Relaxed surfaces of CaGeO3 (P-1)

Miller indices refer to the conventional cell with roughly a = 7.3 Å, b = 7.5 Å, c = 8.1 Å, alpha = 103.4°, beta = 94.4°, gamma = 90.1°. A slab's termination, or an adsorbate's site, needn't be the most stable one. Unless it was free, the lattice is the bulk crystal's, which may come from another functional.

A (010) slab (6 Ca, 6 Ge and 18 O atoms), relaxed in r2SCAN with the first 10 atoms held:
30
Lattice="7.3006 0 0 0.6657 8.1079 0 0 0 21.5344" pbc="T T F"
O 5.959 5.857 9.84
Ge 5.855 4.161 9.989
Ca 2.068 4.006 10.231
O 7.207 3.25 10.592
O 3.573 8.036 10.745
O 4.362 3.605 10.79
O 0.062 0.283 10.943
Ca 5.867 7.635 11.304
Ge 2.08 7.481 11.546
O 1.976 5.784 11.694
O 7.797 7.628 7.522
Ca 5.751 6.499 7.864
Ge 1.852 6.701 7.906
O 3.433 7.452 7.897
O 5.798 3.672 8.311
O 1.854 5.084 8.253
Ca 6.943 1.666 8.853
O 2.034 1.961 8.933
O 4.866 0.543 9.002
Ge 3.152 0.704 9.132
Ge 4.117 2.83 12.402
O 2.404 2.99 12.532
O 5.235 1.572 12.602
Ca 0.326 1.868 12.682
O 2.137 7.969 13.223
O 6.081 6.557 13.281
O 4.502 4.189 13.638
Ge 6.083 4.94 13.628
Ca 2.184 5.142 13.671
O 7.439 4.014 14.013

A (010) slab with OH added as an adsorbate (6 Ca, 6 Ge, 1 H and 19 O atoms, net moment 1 μB), relaxed in r2SCAN with the first 16 atoms held:
32
Lattice="7.3006 0 0 0.6657 8.1079 0 0 0 21.5344" pbc="T T F"
O 7.797 7.628 6.272
Ca 5.751 6.499 6.614
O 3.433 7.452 6.647
Ge 1.852 6.701 6.656
O 1.854 5.084 7.003
O 5.798 3.672 7.061
Ca 6.943 1.666 7.603
O 2.034 1.961 7.683
O 4.866 0.543 7.752
Ge 3.152 0.704 7.882
O 5.959 5.857 8.59
Ge 5.855 4.161 8.739
Ca 2.068 4.006 8.981
O 7.207 3.25 9.342
O 4.362 3.605 9.54
O 3.573 8.036 9.495
O 0.043 0.282 9.487
Ca 5.892 7.649 10.118
O 2.026 5.829 10.21
Ge 2.024 7.546 10.251
Ge 4.09 2.948 11.2
O 2.344 2.993 11.216
O 5.134 1.601 11.363
Ca 7.461 2.039 11.397
O 6.62 6.285 11.786
O 1.941 8.025 11.948
O 4.386 4.35 12.3
Ca 1.792 5.07 12.264
O 7.24 3.837 12.787
Ge 5.972 5.025 12.803
O 5.567 5.662 14.406
H 5.809 6.592 14.452

A (010) slab with OH added as an adsorbate (6 Ca, 6 Ge, 1 H and 19 O atoms, net moment 1 μB), relaxed in r2SCAN with the first 16 atoms held:
32
Lattice="7.3006 0 0 0.6657 8.1079 0 0 0 21.5344" pbc="T T F"
O 7.797 7.628 6.272
Ca 5.751 6.499 6.614
O 3.433 7.452 6.647
Ge 1.852 6.701 6.656
O 1.854 5.084 7.003
O 5.798 3.672 7.061
Ca 6.943 1.666 7.603
O 2.034 1.961 7.683
O 4.866 0.543 7.752
Ge 3.152 0.704 7.882
O 5.959 5.857 8.59
Ge 5.855 4.161 8.739
Ca 2.068 4.006 8.981
O 7.207 3.25 9.342
O 4.362 3.605 9.54
O 3.573 8.036 9.495
O 7.303 0.398 9.565
Ca 5.869 7.632 10.008
O 1.91 5.883 10.107
Ge 2.008 7.584 10.232
Ca 0.398 2.051 11.273
Ge 4.071 3.197 11.32
O 2.292 3.294 11.336
O 4.25 1.381 11.497
O 6.657 6.164 11.616
H 3.372 0.99 11.661
O 5.884 3.271 11.888
O 2.101 8.046 11.907
Ca 1.78 5.585 12.321
O 4.089 4.856 12.436
Ge 5.858 4.924 12.534
O 7.096 5.099 13.762

A (010) slab (6 Ca, 6 Ge and 18 O atoms), relaxed in r2SCAN with the first 16 atoms held:
30
Lattice="7.3006 0 0 0.6657 8.1079 0 0 0 21.5344" pbc="T T F"
O 7.797 7.628 6.272
Ca 5.751 6.499 6.614
O 3.433 7.452 6.647
Ge 1.852 6.701 6.656
O 1.854 5.084 7.003
O 5.798 3.672 7.061
Ca 6.943 1.666 7.603
O 2.034 1.961 7.683
O 4.866 0.543 7.752
Ge 3.152 0.704 7.882
O 5.959 5.857 8.59
Ge 5.855 4.161 8.739
Ca 2.068 4.006 8.981
O 7.207 3.25 9.342
O 4.362 3.605 9.54
O 3.573 8.036 9.495
O 0.075 0.338 9.549
Ca 5.887 7.73 10.012
O 1.947 5.819 10.164
Ge 2.039 7.544 10.299
Ge 4.091 2.878 11.159
O 2.372 3.006 11.27
O 5.221 1.63 11.383
Ca 0.26 1.97 11.362
O 6.021 6.668 12.013
O 2.004 7.845 12.001
O 4.436 4.287 12.344
Ge 6.011 5.045 12.323
Ca 2.095 5.289 12.25
O 7.38 4.107 12.632

A (010) slab (6 Ca, 6 Ge and 18 O atoms), relaxed in HSE06+D4 with the first 16 atoms held:
30
Lattice="7.3006 0 0 0.6657 8.1079 0 0 0 21.5344" pbc="T T F"
O 7.797 7.628 6.272
Ca 5.751 6.499 6.614
O 3.433 7.452 6.647
Ge 1.852 6.701 6.656
O 1.854 5.084 7.003
O 5.798 3.672 7.061
Ca 6.943 1.666 7.603
O 2.034 1.961 7.683
O 4.866 0.543 7.752
Ge 3.152 0.704 7.882
O 5.959 5.857 8.59
Ge 5.855 4.161 8.739
Ca 2.068 4.006 8.981
O 7.207 3.25 9.342
O 4.362 3.605 9.54
O 3.573 8.036 9.495
O 0.082 0.326 9.541
Ca 5.889 7.727 10.002
O 1.966 5.818 10.149
Ge 2.044 7.538 10.289
Ge 4.089 2.87 11.148
Ca 0.256 1.967 11.344
O 2.375 2.992 11.252
O 5.22 1.628 11.361
O 5.974 6.656 11.985
O 1.992 7.828 11.988
Ca 2.094 5.281 12.226
O 4.438 4.265 12.334
Ge 5.995 5.042 12.306
O 7.374 4.125 12.601
